Orthorhombic NbPtPd4 from first principles

The starting structure is a guess, made by putting other elements into another crystal's structure, and relaxing or resizing it with learned potentials.

Structure relaxed by r2SCAN in our DFT code. Also run on that structure: the hybrid HSE06 (our DFT code). Relaxed separately: PBEsol (our DFT code) and the machine-learned potential PET-OMat-S.

Computing times, on virtual CPUs of a shared Intel Xeon server
Method | k-points | One run
r2SCAN (our DFT code) | 10×10×10 | 2.6 min on 2 CPUs
r2SCAN (VASP) | 10×10×10 | not given
PBEsol (our DFT code) | 10×10×10 | 2.8 min on 1 CPU
r2SCAN+SOC (our DFT code) | 10×10×10 | 4.7 min on 2 CPUs
r2SCAN-L (VASP) | 10×10×10 | not given
OFR2 (VASP) | 10×10×10 | not given
HSE06 (our DFT code) | 10×10×10 | 2.1 min on 12 CPUs
PET-OMat-S | n/a | under 1 s on 1 CPU
One run is the wall time to compute the 6-atom cell from scratch, at fixed geometry with those k-points, plus any analysis of its bands, orbitals and charges, which differs between methods.

HSE06 tends to make a metal's bands too wide and its moments too large, so a GGA is often nearer to measurement. The density of states is a broadened average over interpolated bands, and can be 20% or more from the value at the Fermi level itself.

{"space_group": "Cmmm (No. 65)", "abc_angstrom": [3.941, 11.716, 3.974], "angles": [90, 90, 90], "sites": [["Nb", "2a", 0, 0, 0], ["Pd", "4i", 0, 0.3392, 0], ["Pd", "4j", 0, 0.165, 0.5], ["Pt", "2c", 0, 0.5, 0.5]]}

At 0 K, PBEsol finds no imaginary vibration at the zone centre.

Formation energy (eV/atom): r2SCAN gives −0.420, PBEsol gives −0.417, PET-OMat-S gives −0.410
Volume per atom (Å³): r2SCAN gives 15.29, PBEsol gives 14.96, PET-OMat-S gives 15.67
Bulk modulus (GPa): PBEsol gives 223, PET-OMat-S gives 180
Density of states at E_F (states/eV per atom): r2SCAN gives 0.65, HSE06 gives 0.47, PBEsol gives 0.71
Shear modulus (GPa): PBEsol gives 91, PET-OMat-S gives 76
Debye temperature from elasticity (K): PBEsol gives 354, PET-OMat-S gives 327
Highest phonon at Γ (cm⁻¹): PBEsol gives 209, PET-OMat-S gives 196

It has no band gap in r2SCAN. It has none in HSE06 either.